Relaxed surfaces of Ta2NbRu3 (Pmma)

Miller indices refer to the conventional cell with roughly a = 13.7 Å, b = 3.1 Å, c = 4.6 Å. A slab's termination, or an adsorbate's site, needn't be the most stable one. Unless it was free, the lattice is the bulk crystal's, which may come from another functional.

A (100) slab (2 Nb, 6 Ru and 4 Ta atoms), relaxed in RPBE with the first 4 atoms held:
12
Lattice="3.0765 0 0 0 4.5965 0 0 0 26.4985" pbc="T T F"
Ta 0 0.917 11.965
Ru 1.538 3.163 12.165
Ru 1.538 0.838 14.334
Nb 0 3.157 14.334
Nb 0 1.361 7.395
Ru 1.538 3.682 7.638
Ru 1.538 1.405 9.617
Ta 0 3.65 9.748
Ta 0 0.883 16.639
Ru 1.538 3.188 16.651
Ru 1.538 0.892 18.719
Ta 0 3.184 18.923

A (100) slab with CO added as an adsorbate (1 C, 4 Nb, 1 O, 12 Ru and 8 Ta atoms), relaxed in RPBE with the first 16 atoms held:
26
Lattice="3.0765 4.5965 0 -3.0765 4.5965 0 0 0 26.4985" pbc="T T F"
Nb 0 1.361 6.145
Nb 0 5.957 6.145
Ru -1.538 3.682 6.388
Ru 1.538 3.682 6.388
Ru -1.538 6.001 8.367
Ru 1.538 6.001 8.367
Ta 0 3.65 8.498
Ta 0 8.247 8.498
Ta 0 0.917 10.715
Ta 0 5.513 10.715
Ru -1.538 3.163 10.915
Ru 1.538 3.163 10.915
Nb 0 3.157 13.084
Ru -1.538 5.435 13.084
Ru 1.538 5.435 13.084
Nb 0 7.754 13.084
Ru -1.534 3.157 15.307
Ta 0.004 0.875 15.399
Ru 1.542 3.161 15.358
Ta 0.004 5.448 15.399
Ru -1.524 5.327 17.418
Ru 1.552 5.59 17.417
Ta -0.082 7.757 17.727
Ta -0.045 3.16 17.835
C 1.644 3.15 19.233
O 0.532 3.153 19.864

A (100) slab with CO added as an adsorbate (1 C, 4 Nb, 1 O, 12 Ru and 8 Ta atoms), relaxed in RPBE with the first 16 atoms held:
26
Lattice="3.0765 4.5965 0 -3.0765 4.5965 0 0 0 26.4985" pbc="T T F"
Ta 0 3.184 6.325
Ta 0 7.78 6.325
Ru -1.538 5.488 6.529
Ru 1.538 5.488 6.529
Ta 0 0.883 8.609
Ru -1.538 3.188 8.598
Ru 1.538 3.188 8.598
Ta 0 5.48 8.609
Nb 0 3.157 10.915
Ru -1.538 5.435 10.915
Ru 1.538 5.435 10.915
Nb 0 7.754 10.915
Ru -1.538 3.163 13.084
Ru 1.538 3.163 13.084
Ta 0 0.917 13.283
Ta 0 5.513 13.283
Ta 0.028 3.53 15.519
Ru -1.515 5.837 15.494
Ta 0.027 8.105 15.532
Ru 1.556 5.893 15.59
Ru 1.568 3.491 17.534
Ru -1.483 3.705 17.586
Nb -0.062 1.297 17.92
Nb 0.001 5.869 17.989
C 1.66 6.368 19.348
O 0.576 6.333 20.008

A (100) slab with CO added as an adsorbate (1 C, 4 Nb, 1 O, 12 Ru and 8 Ta atoms), relaxed in RPBE with the first 16 atoms held:
26
Lattice="3.0765 4.5965 0 -3.0765 4.5965 0 0 0 26.4985" pbc="T T F"
Ta 0 3.184 6.325
Ta 0 7.78 6.325
Ru -1.538 5.488 6.529
Ru 1.538 5.488 6.529
Ta 0 0.883 8.609
Ru -1.538 3.188 8.598
Ru 1.538 3.188 8.598
Ta 0 5.48 8.609
Nb 0 3.157 10.915
Ru -1.538 5.435 10.915
Ru 1.538 5.435 10.915
Nb 0 7.754 10.915
Ru -1.538 3.163 13.084
Ru 1.538 3.163 13.084
Ta 0 0.917 13.283
Ta 0 5.513 13.283
Ta -0.026 3.674 15.435
Ta 0.025 8.27 15.435
Ru 1.538 5.971 15.678
Ru -1.539 6.114 15.695
Ru -1.539 3.732 17.575
Nb 0.003 1.405 17.833
Ru 1.538 3.733 17.799
Nb -0.004 6.001 17.834
C 1.541 3.716 19.691
O 1.542 3.696 20.863

A (100) slab (2 Nb, 6 Ru and 4 Ta atoms), relaxed in r2SCAN with the first 4 atoms held:
12
Lattice="3.0483 0 0 0 4.5454 0 0 0 26.39" pbc="T T F"
Ta 0 3.641 11.914
Ru 1.524 1.421 12.123
Nb 0 1.423 14.267
Ru 1.524 3.719 14.267
Nb 0 3.19 7.383
Ru 1.524 0.895 7.646
Ru 1.524 3.149 9.592
Ta 0 0.931 9.732
Ta 0 3.679 16.546
Ru 1.524 1.401 16.552
Ru 1.524 3.672 18.593
Ta 0 1.406 18.819

A (001) slab (6 Nb, 18 Ru and 12 Ta atoms), relaxed in r2SCAN with the first 12 atoms held:
36
Lattice="3.0483 0 0 0 13.6336 0 0 0 26.837" pbc="T T F"
Ru 1.524 8.082 11.998
Nb 0 10.225 11.995
Ru 1.524 12.369 11.998
Ta 0 1.056 12.514
Ta 0 5.761 12.514
Ru 1.524 3.408 12.592
Ru 1.524 10.225 14.245
Ta 0 7.873 14.323
Ta 0 12.578 14.323
Ru 1.524 1.265 14.839
Nb 0 3.408 14.842
Ru 1.524 5.552 14.839
Nb 0 10.225 7.504
Ta 0 1.27 7.812
Ta 0 5.547 7.812
Ru 1.524 7.846 7.807
Ru 1.524 12.604 7.807
Ru 1.524 3.408 8.196
Ru 1.524 10.225 9.738
Ta 0 7.912 9.811
Ta 0 12.539 9.811
Ru 1.524 1.145 10.113
Ru 1.524 5.671 10.113
Nb 0 3.408 10.343
Nb 0 10.225 16.494
Ru 1.524 7.962 16.724
Ru 1.524 12.488 16.724
Ta 0 1.095 17.026
Ta 0 5.722 17.026
Ru 1.524 3.408 17.099
Ru 1.524 10.225 18.641
Ru 1.524 1.029 19.03
Ru 1.524 5.788 19.03
Ta 0 8.087 19.025
Ta 0 12.364 19.025
Nb 0 3.408 19.333

A (211) slab (10 Nb, 30 Ru and 20 Ta atoms), relaxed in r2SCAN:
60
Lattice="5.4729 0 0 -2.0772 14.5435 0 0 0 26.1634" pbc="T T F"
Ta 2.991 11.007 7.502
Ru 0.173 10.99 7.649
Nb -0.446 8.56 7.684
Ru 2.374 8.575 8.024
Ta 1.5 6.046 8.095
Ru 4.225 6.006 8.349
Ta 3.278 3.511 8.448
Nb 5.03 0.932 8.742
Ru 0.557 3.522 8.676
Ru 2.314 0.969 9.012
Ta -0.71 12.963 9.091
Ru 2.056 12.886 9.285
Ru 3.764 10.484 9.815
Ta 1.036 10.166 9.854
Ru 0.748 7.449 10.166
Nb 3.505 7.812 10.166
Ru 2.434 5.031 10.544
Ta -0.338 5.085 10.5
Ta 1.415 2.526 10.827
Ru 4.145 2.55 10.874
Ru 0.339 0.046 11.203
Nb 1.086 14.51 11.16
Ru -0.026 12.16 11.559
Ta 2.741 11.87 11.693
Ru 2.389 9.149 12.173
Ta -0.348 9.383 12.171
Nb 1.536 6.713 12.55
Ru 4.306 6.652 12.554
Ru 0.552 4.127 12.925
Ta 3.282 4.147 12.919
Ru 2.284 1.603 13.239
Ta 5.027 1.582 13.244
Nb -0.777 13.56 13.614
Ru 1.925 13.621 13.61
Ta 1.107 10.89 13.992
Ru 3.843 11.123 13.99
Ta 3.491 8.402 14.47
Ru 0.785 8.113 14.605
Ru 2.497 5.684 14.96
Nb -0.328 5.763 15.003
Ta 1.421 3.203 15.337
Ru 4.164 3.179 15.289
Ru 0.402 0.698 15.619
Ta 3.174 0.644 15.664
Nb 2.727 12.461 15.998
Ru 0.01 12.824 15.997
Ru 2.468 9.789 16.348
Ta -0.278 10.106 16.309
Ru 4.176 7.387 16.878
Ta 1.469 7.309 17.072
Ru 0.522 4.76 17.152
Nb 3.279 4.797 17.422
Ru 2.279 2.207 17.488
Ta 5.03 2.218 17.715
Ru 2.006 14.267 17.815
Ru -1.616 11.698 18.14
Ta -0.741 14.227 18.069
Ru 0.585 9.283 18.514
Nb 1.205 11.713 18.48
Ta 3.24 9.266 18.661

A (311) slab (10 Nb, 30 Ru and 20 Ta atoms), relaxed in r2SCAN:
60
Lattice="5.4729 0 0 -0.3793 15.6064 0 0 0 24.1488" pbc="T T F"
Nb 1.283 0.918 7.508
Ta 4.911 3.554 7.558
Ta 3.073 6.177 7.576
Nb 1.204 8.813 7.578
Ta 2.707 13.873 7.598
Ru 4 0.975 7.79
Ru 2.188 3.555 7.794
Ru 0.328 6.088 7.807
Ta 4.631 11.294 7.772
Ru -0.042 13.962 7.817
Ru 3.901 8.677 7.857
Ru 1.899 11.353 7.861
Ta 3.089 2.246 9.787
Ru 0.341 2.28 9.837
Ta 1.286 4.835 9.797
Ru 4.029 4.788 9.84
Nb 4.954 7.425 9.818
Nb 4.529 15.274 9.772
Ru 1.727 15.364 9.837
Ru 2.232 7.329 9.872
Ru 0.369 9.83 9.888
Ta 0.784 12.584 9.853
Ru 3.445 12.895 9.886
Ta 3.036 10.094 9.962
Ta 4.516 11.309 12.01
Ta 1.269 0.977 12.066
Ru 4.009 0.991 12.084
Ru 2.223 3.527 12.065
Ta 4.963 3.541 12.083
Ru 0.445 6.074 12.073
Nb 3.16 6.109 12.078
Ru 4.107 8.56 12.056
Ta 1.337 8.815 12.139
Ru 1.745 11.564 12.093
Nb 2.693 14.015 12.07
Ru -0.066 14.05 12.076
Ta 2.816 10.03 14.186
Ru 0.418 2.238 14.311
Ru 4.126 4.761 14.312
Ru 2.407 7.229 14.262
Ta 5.068 7.54 14.296
Ru 0.01 10.295 14.261
Nb 0.898 12.699 14.33
Ru 3.62 12.795 14.277
Ru 1.823 15.337 14.308
Ta 3.143 2.272 14.362
Nb 1.323 4.85 14.377
Ta 4.566 15.289 14.352
Ru 0.421 6.162 16.332
Ru 3.953 8.771 16.288
Ru 1.952 11.447 16.291
Ru 0.051 14.036 16.341
Ru 4.044 0.962 16.354
Ru 2.232 3.543 16.359
Ta 1.222 8.831 16.377
Ta 1.321 0.964 16.591
Nb 4.949 3.6 16.641
Ta 3.145 6.251 16.551
Nb 4.648 11.311 16.571
Ta 2.779 13.947 16.573

A (011) slab (10 Nb, 30 Ru and 20 Ta atoms), relaxed in r2SCAN:
60
Lattice="5.4729 0 0 0 13.6336 0 0 0 26.6374" pbc="T T F"
Nb 2.85 3.408 7.605
Ru 0.053 3.408 7.729
Ta 2.929 8.029 7.797
Ta 2.929 12.421 7.797
Ru 0.139 7.966 7.88
Ru 0.139 12.485 7.88
Ta 4.714 1.135 8.664
Ta 4.714 5.682 8.664
Ru 2.04 1.146 8.803
Ru 2.04 5.671 8.803
Nb 4.922 10.225 8.803
Ru 2.343 10.225 9.089
Nb 0.943 3.408 9.997
Ru 3.614 3.408 10.037
Ru 3.718 7.747 10.146
Ru 3.718 12.703 10.146
Ta 1.036 7.954 10.224
Ta 1.036 12.497 10.224
Ru 5.432 1.286 11.217
Ru 5.432 5.531 11.217
Ta 2.729 1.109 11.41
Ta 2.729 5.708 11.41
Nb 3.561 10.225 11.467
Ru 0.731 10.225 11.578
Ru 1.852 3.408 12.584
Nb 4.618 3.408 12.623
Ta 5.129 7.874 12.708
Ta 5.129 12.577 12.708
Ru 2.411 8.052 12.8
Ru 2.411 12.398 12.8
Ru 3.82 1.235 13.837
Ru 3.82 5.582 13.837
Ta 1.102 1.057 13.929
Ta 1.102 5.76 13.929
Nb 1.614 10.225 14.014
Ru 4.38 10.225 14.054
Ru 0.027 3.408 15.06
Nb 2.67 3.408 15.17
Ta 3.503 7.926 15.228
Ta 3.503 12.525 15.228
Ru 0.799 8.103 15.421
Ru 0.799 12.348 15.421
Ta 5.196 1.137 16.414
Ta 5.196 5.68 16.414
Ru 2.514 0.93 16.491
Ru 2.514 5.887 16.491
Ru 2.617 10.225 16.6
Nb 5.289 10.225 16.641
Ru 3.889 3.408 17.548
Nb 1.309 3.408 17.834
Ru 4.192 7.963 17.834
Ru 4.192 12.488 17.834
Ta 1.518 7.951 17.974
Ta 1.518 12.499 17.974
Ru 0.62 1.149 18.757
Ta 3.303 1.213 18.841
Ta 3.303 5.604 18.841
Ru 0.62 5.668 18.757
Ru 0.705 10.225 18.908
Nb 3.382 10.225 19.032
